Relaxed structures: I4/mmm VNi3(101) on Fd-3m La2Hf2O7(110)

6 cells of VNi3(101) on 1 of La2Hf2O7(110), with [10-1] along [1-10]; the film is strained by +2.7% and −4.1% in the plane and +0.2% along its normal. The learned potential PET-MAD placed the film on the substrate, for up to three pairs of terminations. DFT then relaxed up to 6 Å on each side of the interface, with the rest of the substrate held and the rest of the film rigid, and the same atoms of each slab alone.

The strained slab of I4/mmm VNi3(101) alone (72 Ni and 24 V atoms), relaxed in r2SCAN+rVV10:
96
Lattice="7.5917 0 0 0 10.7363 0 0 0 25.6" pbc="T T F"
V 5.741 1.52 7.102
V 1.945 3.31 7.102
V 5.742 5.099 7.102
V 1.946 6.888 7.102
V 5.741 8.678 7.102
V 1.946 10.467 7.102
Ni 3.374 1.52 7.692
Ni 7.17 3.309 7.692
Ni 3.374 5.099 7.692
Ni 7.17 6.888 7.692
Ni 3.375 8.678 7.692
Ni 7.17 10.467 7.692
Ni 1.083 1.52 8.433
Ni 4.879 3.31 8.433
Ni 1.083 5.099 8.432
Ni 4.879 6.888 8.432
Ni 1.083 8.678 8.432
Ni 4.879 10.467 8.432
Ni 6.413 1.52 9.288
Ni 2.617 3.31 9.288
Ni 6.413 5.099 9.288
Ni 2.617 6.888 9.288
Ni 6.413 8.678 9.288
Ni 2.617 10.467 9.288
V 4.141 1.52 10.085
V 0.345 3.31 10.085
V 4.141 5.099 10.085
V 0.345 6.888 10.085
V 4.141 8.678 10.085
V 0.345 10.467 10.085
Ni 1.871 1.52 10.851
Ni 5.667 3.31 10.851
Ni 1.871 5.099 10.851
Ni 5.667 6.888 10.85
Ni 1.871 8.678 10.85
Ni 5.667 10.467 10.851
Ni 7.179 1.52 11.626
Ni 3.383 3.31 11.626
Ni 7.179 5.099 11.626
Ni 3.383 6.888 11.626
Ni 7.179 8.678 11.626
Ni 3.383 10.467 11.626
Ni 4.887 1.52 12.424
Ni 1.091 3.309 12.424
Ni 4.887 5.099 12.424
Ni 1.091 6.888 12.424
Ni 4.887 8.677 12.424
Ni 1.091 10.467 12.424
V 2.627 1.52 13.207
V 6.423 3.31 13.207
V 2.627 5.099 13.207
V 6.423 6.889 13.207
V 2.627 8.678 13.207
V 6.423 10.467 13.207
Ni 0.36 1.52 13.968
Ni 4.155 3.31 13.968
Ni 0.36 5.099 13.968
Ni 4.155 6.889 13.968
Ni 0.36 8.678 13.968
Ni 4.155 10.467 13.968
Ni 5.677 1.522 14.753
Ni 1.881 3.311 14.753
Ni 5.677 5.1 14.753
Ni 1.881 6.89 14.753
Ni 5.677 8.679 14.753
Ni 1.881 10.468 14.753
Ni 3.387 1.52 15.503
Ni 7.183 3.309 15.503
Ni 3.387 5.099 15.503
Ni 7.183 6.888 15.503
Ni 3.387 8.678 15.503
Ni 7.183 10.467 15.503
V 1.117 1.52 16.352
V 4.913 3.31 16.352
V 1.117 5.099 16.352
V 4.913 6.889 16.352
V 1.117 8.678 16.352
V 4.913 10.467 16.352
Ni 6.455 1.52 17.087
Ni 2.66 3.309 17.087
Ni 6.455 5.099 17.087
Ni 2.66 6.888 17.087
Ni 6.455 8.678 17.087
Ni 2.66 10.467 17.087
Ni 4.149 1.52 17.855
Ni 0.353 3.31 17.855
Ni 4.149 5.099 17.855
Ni 0.353 6.888 17.855
Ni 4.149 8.678 17.855
Ni 0.353 10.467 17.855
Ni 1.835 1.52 18.479
Ni 5.631 3.31 18.479
Ni 1.835 5.099 18.479
Ni 5.631 6.888 18.479
Ni 1.835 8.678 18.479
Ni 5.631 10.467 18.479

The interface (20 Hf, 20 La, 72 Ni, 70 O and 24 V atoms), relaxed in r2SCAN+rVV10:
206
Lattice="7.5917 0 0 0 10.7363 0 0 0 46.08" pbc="T T F"
O 1.687 8.109 6.969
O 5.905 8.106 6.974
La 3.79 9.571 7.179
Hf 7.59 9.229 7.313
O 1.476 0.012 7.53
O 6.118 0.011 7.529
O 3.797 0.723 8.808
La 1.924 6.697 8.941
La 5.668 6.697 8.94
O 3.793 8.301 8.996
Hf 1.805 1.203 9.131
Hf 5.788 1.2 9.131
O 0 2.124 9.061
O 3.796 5.185 9.05
O 0.001 5.505 9.078
O 0.002 8.545 9.125
O 2.256 2.701 10.496
O 5.335 2.703 10.493
O 1.581 10.7 10.633
O 6.01 10.699 10.635
La 7.59 4.045 10.796
Hf 3.795 4.097 10.821
Hf 0 9.323 11.023
La 3.795 9.255 11.037
O 2.236 5.364 11.318
O 5.355 5.362 11.32
O 1.579 8.074 11.309
O 6.014 8.072 11.306
O 3.796 0 12.842
La 1.898 1.342 12.842
La 5.694 1.342 12.842
O 0 2.684 12.842
O 3.796 3.165 12.842
O 0 5.849 12.842
Hf 1.898 6.71 12.842
Hf 5.694 6.71 12.842
O 3.796 7.572 12.842
O 0 10.256 12.842
O 2.238 5.368 14.4
O 5.354 5.368 14.4
O 1.558 8.052 14.4
O 6.034 8.052 14.4
La 0 4.026 14.74
Hf 3.796 4.026 14.74
Hf 0 9.394 14.74
La 3.796 9.394 14.74
O 1.558 0 15.08
O 6.034 0 15.08
O 2.238 2.684 15.08
O 5.354 2.684 15.08
O 3.796 0.481 16.638
Hf 1.898 1.342 16.638
Hf 5.694 1.342 16.638
O 0 2.203 16.638
O 3.796 4.887 16.638
O 0 5.368 16.638
La 1.898 6.71 16.638
La 5.694 6.71 16.638
O 3.796 8.052 16.638
O 0 8.533 16.638
O 1.558 0 18.196
O 6.034 0 18.196
O 2.238 2.684 18.196
O 5.354 2.684 18.196
La 0 4.026 18.536
Hf 3.796 4.026 18.536
Hf 0 9.394 18.536
La 3.796 9.394 18.536
O 2.238 5.368 18.876
O 5.354 5.368 18.876
O 1.558 8.052 18.876
O 6.034 8.052 18.876
La 1.92 1.385 20.422
La 5.675 1.391 20.435
O 0.006 2.692 20.439
O 3.814 3.162 20.444
O 0.001 5.833 20.406
Hf 1.877 6.674 20.426
Hf 5.719 6.683 20.421
O 3.801 7.535 20.407
O 7.542 10.296 20.489
O 3.801 10.716 20.463
O 1.511 8.151 21.816
O 2.282 5.372 21.951
O 5.373 5.37 21.975
O 6.026 8.074 21.963
La 3.721 9.113 22.197
Hf 7.577 9.346 22.347
La 0.052 4.114 22.4
Hf 3.812 4.094 22.409
O 2.207 2.73 22.643
O 5.403 2.7 22.683
O 1.613 0.004 22.767
O 5.98 10.702 22.921
Hf 1.8 1.414 24.135
O 0.082 5.508 24.146
Hf 5.799 1.438 24.205
O 3.853 4.979 24.233
O 3.728 8.029 24.208
O 0.03 8.473 24.245
O 0.013 2.305 24.259
La 5.684 6.57 24.322
O 3.791 1.217 24.628
La 2.053 6.363 24.789
O 1.388 0.036 25.633
La 3.723 9.83 25.727
O 6.164 0.132 25.927
Hf 7.571 9.239 26.062
O 5.794 8.088 26.338
O 1.866 8.312 26.492
Ni 1.238 0.357 27.54
Ni 4.615 2.252 27.496
Ni 0.931 3.805 27.521
Ni 4.62 5.304 27.555
Ni 0.914 7.088 27.616
Ni 4.982 9.088 27.834
V 6.161 0.496 27.887
V 6.105 7.072 27.966
V 2.3 8.954 28.317
V 2.399 2.163 28.357
V 6.192 3.763 28.357
V 2.392 5.4 28.386
Ni 3.819 0.182 28.855
Ni 7.562 9.18 28.901
Ni 0.074 1.953 29.001
Ni 3.871 7.259 29.036
Ni 0.058 5.516 29.084
Ni 3.872 3.747 29.203
Ni 1.583 0.158 29.836
Ni 5.363 1.903 29.806
Ni 1.544 3.734 29.915
Ni 5.374 5.531 29.883
Ni 1.574 7.336 29.889
Ni 5.353 9.152 30.002
Ni 6.886 0.182 30.582
Ni 6.86 7.337 30.577
Ni 3.073 9.11 30.631
Ni 3.086 1.921 30.66
Ni 6.857 3.72 30.66
Ni 3.068 5.541 30.694
V 4.6 0.152 31.399
V 0.794 1.916 31.432
V 4.609 7.34 31.43
V 0.782 9.13 31.382
V 4.602 3.735 31.472
V 0.777 5.549 31.455
Ni 2.311 0.152 32.202
Ni 6.106 1.935 32.19
Ni 2.313 3.734 32.224
Ni 6.111 5.539 32.201
Ni 2.314 7.332 32.218
Ni 6.138 9.118 32.24
Ni 0.028 0.162 33.002
Ni 3.824 1.951 33.002
Ni 0.028 3.74 33.002
Ni 3.824 5.53 33.002
Ni 0.028 7.319 33.002
Ni 3.824 9.109 33.002
Ni 5.35 0.161 33.786
Ni 1.554 1.95 33.786
Ni 5.35 3.74 33.786
Ni 1.554 5.529 33.786
Ni 5.35 7.319 33.786
Ni 1.554 9.108 33.786
V 3.078 0.162 34.554
V 6.874 1.951 34.554
V 3.078 3.741 34.554
V 6.874 5.53 34.554
V 3.078 7.319 34.554
V 6.874 9.109 34.554
Ni 0.817 0.162 35.352
Ni 4.612 1.952 35.352
Ni 0.817 3.741 35.352
Ni 4.612 5.53 35.352
Ni 0.817 7.32 35.352
Ni 4.612 9.109 35.352
Ni 6.117 0.162 36.094
Ni 2.321 1.952 36.094
Ni 6.117 3.741 36.094
Ni 2.321 5.53 36.094
Ni 6.117 7.32 36.094
Ni 2.321 9.109 36.094
Ni 3.831 0.162 36.857
Ni 0.036 1.951 36.857
Ni 3.831 3.741 36.857
Ni 0.036 5.53 36.857
Ni 3.831 7.319 36.857
Ni 0.036 9.109 36.857
V 1.578 0.163 37.76
V 5.374 1.953 37.76
V 1.578 3.742 37.76
V 5.374 5.531 37.76
V 1.578 7.321 37.76
V 5.374 9.11 37.76
Ni 6.864 0.162 38.361
Ni 3.068 1.952 38.361
Ni 6.864 3.741 38.361
Ni 3.068 5.531 38.361
Ni 6.864 7.32 38.361
Ni 3.068 9.109 38.361
Ni 4.551 0.161 39.161
Ni 0.755 1.95 39.161
Ni 4.551 3.74 39.161
Ni 0.755 5.529 39.161
Ni 4.551 7.319 39.161
Ni 0.755 9.108 39.161

The strained slab of I4/mmm VNi3(101) alone (72 Ni and 24 V atoms), relaxed in r2SCAN+rVV10:
96
Lattice="7.5917 0 0 0 10.7363 0 0 0 25.6" pbc="T T F"
Ni 0.926 0.162 6.998
Ni 4.722 1.952 6.998
Ni 0.927 3.741 6.998
Ni 4.722 5.53 6.998
Ni 0.926 7.32 6.998
Ni 4.723 9.109 6.998
V 6.19 0.162 7.765
V 2.394 1.952 7.765
V 6.19 3.741 7.765
V 2.394 5.531 7.765
V 6.19 7.32 7.765
V 2.394 9.109 7.765
Ni 3.868 0.162 8.416
Ni 0.072 1.952 8.416
Ni 3.868 3.741 8.416
Ni 0.072 5.53 8.416
Ni 3.868 7.32 8.416
Ni 0.072 9.109 8.416
Ni 1.604 0.162 9.274
Ni 5.4 1.952 9.275
Ni 1.604 3.741 9.275
Ni 5.4 5.531 9.275
Ni 1.604 7.32 9.274
Ni 5.4 9.109 9.275
Ni 6.91 0.162 10.055
Ni 3.114 1.952 10.055
Ni 6.91 3.741 10.055
Ni 3.114 5.53 10.055
Ni 6.91 7.32 10.055
Ni 3.114 9.109 10.055
V 4.625 0.162 10.843
V 0.83 1.952 10.843
V 4.625 3.741 10.843
V 0.83 5.53 10.843
V 4.625 7.32 10.843
V 0.83 9.109 10.843
Ni 2.35 0.162 11.618
Ni 6.145 1.952 11.618
Ni 2.35 3.741 11.618
Ni 6.145 5.53 11.618
Ni 2.35 7.32 11.618
Ni 6.145 9.109 11.618
Ni 0.064 0.163 12.41
Ni 3.86 1.952 12.41
Ni 0.064 3.741 12.41
Ni 3.86 5.531 12.41
Ni 0.064 7.32 12.41
Ni 3.86 9.11 12.41
Ni 5.386 0.162 13.194
Ni 1.59 1.951 13.194
Ni 5.386 3.741 13.194
Ni 1.59 5.53 13.194
Ni 5.386 7.319 13.194
Ni 1.59 9.109 13.194
V 3.114 0.163 13.962
V 6.91 1.952 13.962
V 3.114 3.741 13.962
V 6.91 5.531 13.962
V 3.114 7.32 13.962
V 6.91 9.11 13.962
Ni 0.853 0.163 14.76
Ni 4.648 1.952 14.76
Ni 0.853 3.742 14.76
Ni 4.648 5.531 14.76
Ni 0.853 7.321 14.76
Ni 4.648 9.11 14.76
Ni 6.153 0.163 15.502
Ni 2.357 1.953 15.502
Ni 6.153 3.742 15.502
Ni 2.357 5.531 15.502
Ni 6.153 7.321 15.502
Ni 2.357 9.11 15.502
Ni 3.867 0.163 16.265
Ni 0.071 1.952 16.265
Ni 3.867 3.742 16.265
Ni 0.071 5.531 16.265
Ni 3.867 7.32 16.265
Ni 0.071 9.11 16.265
V 1.614 0.164 17.168
V 5.41 1.954 17.168
V 1.614 3.743 17.168
V 5.41 5.532 17.168
V 1.614 7.322 17.168
V 5.41 9.111 17.168
Ni 6.9 0.163 17.769
Ni 3.104 1.953 17.769
Ni 6.9 3.742 17.769
Ni 3.104 5.531 17.769
Ni 6.9 7.321 17.769
Ni 3.104 9.11 17.769
Ni 4.587 0.162 18.569
Ni 0.791 1.951 18.569
Ni 4.587 3.74 18.569
Ni 0.791 5.53 18.569
Ni 4.587 7.319 18.569
Ni 0.791 9.109 18.569

The interface (20 Hf, 20 La, 72 Ni, 70 O and 24 V atoms), relaxed in r2SCAN+rVV10:
206
Lattice="7.5917 0 0 0 10.7363 0 0 0 46.08" pbc="T T F"
O 1.687 8.109 6.798
O 5.905 8.106 6.803
La 3.79 9.571 7.008
Hf 7.59 9.229 7.142
O 1.476 0.012 7.359
O 6.118 0.011 7.357
O 3.797 0.723 8.636
La 1.924 6.697 8.77
La 5.668 6.697 8.768
O 3.793 8.301 8.825
O 0 2.124 8.889
O 3.796 5.185 8.879
O 0.001 5.505 8.906
Hf 1.805 1.203 8.96
Hf 5.788 1.2 8.959
O 0.002 8.545 8.954
O 2.256 2.701 10.324
O 5.335 2.703 10.321
O 1.581 10.7 10.461
O 6.01 10.699 10.463
La 7.59 4.045 10.624
Hf 3.795 4.097 10.65
Hf 0 9.323 10.851
La 3.795 9.255 10.866
O 2.236 5.364 11.147
O 5.355 5.362 11.149
O 1.579 8.074 11.137
O 6.014 8.072 11.135
O 3.796 0 12.67
La 1.898 1.342 12.67
La 5.694 1.342 12.67
O 0 2.684 12.67
O 3.796 3.165 12.67
O 0 5.849 12.67
Hf 1.898 6.71 12.67
Hf 5.694 6.71 12.67
O 3.796 7.572 12.67
O 0 10.256 12.67
O 2.238 5.368 14.229
O 5.354 5.368 14.229
O 1.558 8.052 14.229
O 6.034 8.052 14.229
La 0 4.026 14.568
Hf 3.796 4.026 14.568
Hf 0 9.394 14.568
La 3.796 9.394 14.568
O 1.558 0 14.908
O 6.034 0 14.908
O 2.238 2.684 14.908
O 5.354 2.684 14.908
O 3.796 0.481 16.466
Hf 1.898 1.342 16.466
Hf 5.694 1.342 16.466
O 0 2.203 16.466
O 3.796 4.887 16.466
O 0 5.368 16.466
La 1.898 6.71 16.466
La 5.694 6.71 16.466
O 3.796 8.052 16.466
O 0 8.533 16.466
O 1.558 0 18.024
O 6.034 0 18.024
O 2.238 2.684 18.024
O 5.354 2.684 18.024
La 0 4.026 18.364
Hf 3.796 4.026 18.364
Hf 0 9.394 18.364
La 3.796 9.394 18.364
O 2.238 5.368 18.704
O 5.354 5.368 18.704
O 1.558 8.052 18.704
O 6.034 8.052 18.704
O 3.8 0.028 20.248
La 1.924 1.41 20.248
La 5.678 1.405 20.236
O 7.59 5.875 20.214
Hf 1.885 6.669 20.249
O 0.002 2.711 20.295
O 3.799 3.169 20.291
Hf 5.705 6.67 20.255
O 3.795 7.572 20.264
O 7.589 10.285 20.271
O 2.215 5.32 21.771
O 5.361 5.337 21.776
O 1.546 8.035 21.799
O 6.035 8.041 21.816
Hf -0.001 9.328 22.109
La 3.795 9.266 22.057
La 0.003 4.015 22.336
Hf 3.795 4.1 22.295
O 1.613 10.705 22.494
O 5.999 10.712 22.512
O 2.269 2.683 22.623
O 5.363 2.723 22.617
Hf 1.839 1.218 23.974
Hf 5.794 1.268 23.962
O 0.033 2.111 24.047
O 3.787 5.166 24.021
O 7.555 5.511 23.991
O 3.749 8.232 24.048
O 0.028 8.704 24.038
La 1.907 6.683 24.061
La 5.632 6.688 24.101
O 3.82 0.777 24.245
O 6.12 0.211 25.736
O 1.555 10.694 25.659
La 3.917 9.688 25.894
O 5.841 8.181 25.995
Hf 0.033 9.259 25.969
O 1.499 7.819 26.142
Ni 5.921 1.072 27.507
Ni 1.971 6.87 27.646
Ni 1.823 10.604 27.628
Ni 1.97 3.064 27.713
Ni 5.718 4.92 27.722
Ni 5.749 8.346 27.835
Ni 3.571 1.334 28.494
Ni 7.223 3.108 28.472
Ni 3.408 4.926 28.497
Ni 7.282 6.635 28.572
Ni 3.432 8.543 28.608
Ni 7.252 10.19 28.616
V 4.915 3.134 29.056
V 1.128 4.854 29.097
V 1.121 1.394 29.153
V 4.887 6.652 29.162
V 1.116 8.495 29.173
V 4.937 10.262 29.185
Ni 6.408 1.335 29.961
Ni 2.672 3.117 30.04
Ni 6.451 4.883 30.048
Ni 2.608 6.685 30.013
Ni 2.596 10.315 29.977
Ni 6.43 8.456 30.091
Ni 4.138 1.324 30.826
Ni 0.349 3.108 30.809
Ni 4.146 4.9 30.822
Ni 0.338 6.683 30.849
Ni 4.127 8.486 30.859
Ni 0.334 10.289 30.872
Ni 1.853 1.333 31.584
Ni 5.646 3.107 31.561
Ni 1.851 4.898 31.571
Ni 5.637 6.681 31.595
Ni 1.844 8.487 31.564
Ni 5.642 10.28 31.586
V 7.165 1.331 32.341
V 3.377 3.111 32.348
V 3.369 10.279 32.34
V 7.167 4.896 32.35
V 3.37 6.685 32.352
V 7.177 8.479 32.375
Ni 4.889 1.324 33.166
Ni 1.093 3.113 33.166
Ni 4.889 4.902 33.166
Ni 1.093 6.692 33.166
Ni 4.889 8.481 33.166
Ni 1.093 10.271 33.166
Ni 2.616 1.324 33.948
Ni 6.412 3.113 33.948
Ni 2.616 4.903 33.948
Ni 6.412 6.692 33.948
Ni 2.616 8.481 33.948
Ni 6.412 10.271 33.948
Ni 0.337 1.322 34.72
Ni 4.133 3.111 34.72
Ni 0.337 4.901 34.72
Ni 4.133 6.69 34.72
Ni 0.337 8.479 34.72
Ni 4.133 10.269 34.72
V 5.663 1.324 35.486
V 1.867 3.114 35.486
V 5.663 4.903 35.486
V 1.867 6.692 35.486
V 5.663 8.482 35.486
V 1.867 10.271 35.486
Ni 3.384 1.324 36.284
Ni 7.179 3.113 36.284
Ni 3.384 4.902 36.284
Ni 7.179 6.692 36.284
Ni 3.384 8.481 36.284
Ni 7.179 10.27 36.284
Ni 1.088 1.324 37.061
Ni 4.884 3.114 37.061
Ni 1.088 4.903 37.061
Ni 4.884 6.692 37.061
Ni 1.088 8.482 37.061
Ni 4.884 10.271 37.061
Ni 6.408 1.323 37.889
Ni 2.612 3.112 37.889
Ni 6.408 4.902 37.889
Ni 2.612 6.691 37.889
Ni 6.408 8.481 37.889
Ni 2.612 10.27 37.889
V 4.101 1.323 38.577
V 0.305 3.113 38.577
V 4.101 4.902 38.577
V 0.305 6.692 38.577
V 4.101 8.481 38.577
V 0.305 10.27 38.577
Ni 1.764 1.322 39.323
Ni 5.56 3.111 39.323
Ni 1.764 4.9 39.323
Ni 5.56 6.69 39.323
Ni 1.764 8.479 39.323
Ni 5.56 10.269 39.323

The strained slab of I4/mmm VNi3(101) alone (72 Ni and 24 V atoms), relaxed in r2SCAN+rVV10:
96
Lattice="7.5917 0 0 0 10.7363 0 0 0 25.6" pbc="T T F"
Ni 5.766 1.325 6.98
Ni 1.971 3.114 6.98
Ni 5.766 4.904 6.98
Ni 1.971 6.694 6.98
Ni 5.767 8.482 6.98
Ni 1.97 10.272 6.98
Ni 3.469 1.325 7.797
Ni 7.266 3.115 7.797
Ni 3.469 4.904 7.797
Ni 7.265 6.693 7.797
Ni 3.47 8.483 7.797
Ni 7.265 10.272 7.797
V 1.14 1.325 8.374
V 4.936 3.114 8.374
V 1.141 4.904 8.375
V 4.936 6.693 8.375
V 1.14 8.482 8.374
V 4.936 10.272 8.375
Ni 6.471 1.325 9.303
Ni 2.675 3.114 9.303
Ni 6.471 4.904 9.303
Ni 2.675 6.693 9.303
Ni 6.471 8.482 9.303
Ni 2.675 10.272 9.303
Ni 4.176 1.325 10.086
Ni 0.38 3.114 10.086
Ni 4.176 4.904 10.086
Ni 0.38 6.693 10.086
Ni 4.176 8.483 10.086
Ni 0.38 10.272 10.086
Ni 1.882 1.325 10.827
Ni 5.678 3.114 10.828
Ni 1.882 4.904 10.828
Ni 5.678 6.693 10.828
Ni 1.882 8.483 10.827
Ni 5.678 10.272 10.827
V 7.206 1.325 11.602
V 3.41 3.114 11.602
V 7.206 4.904 11.602
V 3.41 6.693 11.602
V 7.206 8.483 11.602
V 3.41 10.272 11.602
Ni 4.93 1.325 12.415
Ni 1.134 3.114 12.415
Ni 4.93 4.904 12.415
Ni 1.134 6.693 12.415
Ni 4.93 8.483 12.415
Ni 1.134 10.272 12.415
Ni 2.657 1.325 13.197
Ni 6.453 3.115 13.197
Ni 2.657 4.904 13.197
Ni 6.453 6.693 13.197
Ni 2.657 8.483 13.197
Ni 6.453 10.272 13.197
Ni 0.378 1.323 13.97
Ni 4.174 3.113 13.97
Ni 0.378 4.902 13.97
Ni 4.174 6.692 13.97
Ni 0.378 8.481 13.97
Ni 4.174 10.27 13.97
V 5.704 1.325 14.736
V 1.908 3.115 14.736
V 5.704 4.904 14.736
V 1.908 6.694 14.736
V 5.704 8.483 14.736
V 1.908 10.272 14.736
Ni 3.425 1.325 15.533
Ni 7.221 3.114 15.533
Ni 3.425 4.904 15.533
Ni 7.221 6.693 15.533
Ni 3.425 8.482 15.533
Ni 7.221 10.272 15.533
Ni 1.129 1.326 16.31
Ni 4.925 3.115 16.31
Ni 1.129 4.904 16.31
Ni 4.925 6.694 16.31
Ni 1.129 8.483 16.31
Ni 4.925 10.273 16.31
Ni 6.449 1.325 17.139
Ni 2.654 3.114 17.139
Ni 6.449 4.903 17.139
Ni 2.654 6.693 17.139
Ni 6.449 8.482 17.139
Ni 2.654 10.271 17.139
V 4.143 1.325 17.827
V 0.347 3.114 17.827
V 4.143 4.904 17.827
V 0.347 6.693 17.827
V 4.143 8.482 17.827
V 0.347 10.272 17.827
Ni 1.805 1.323 18.572
Ni 5.601 3.112 18.572
Ni 1.805 4.902 18.572
Ni 5.601 6.691 18.572
Ni 1.805 8.481 18.572
Ni 5.601 10.27 18.572
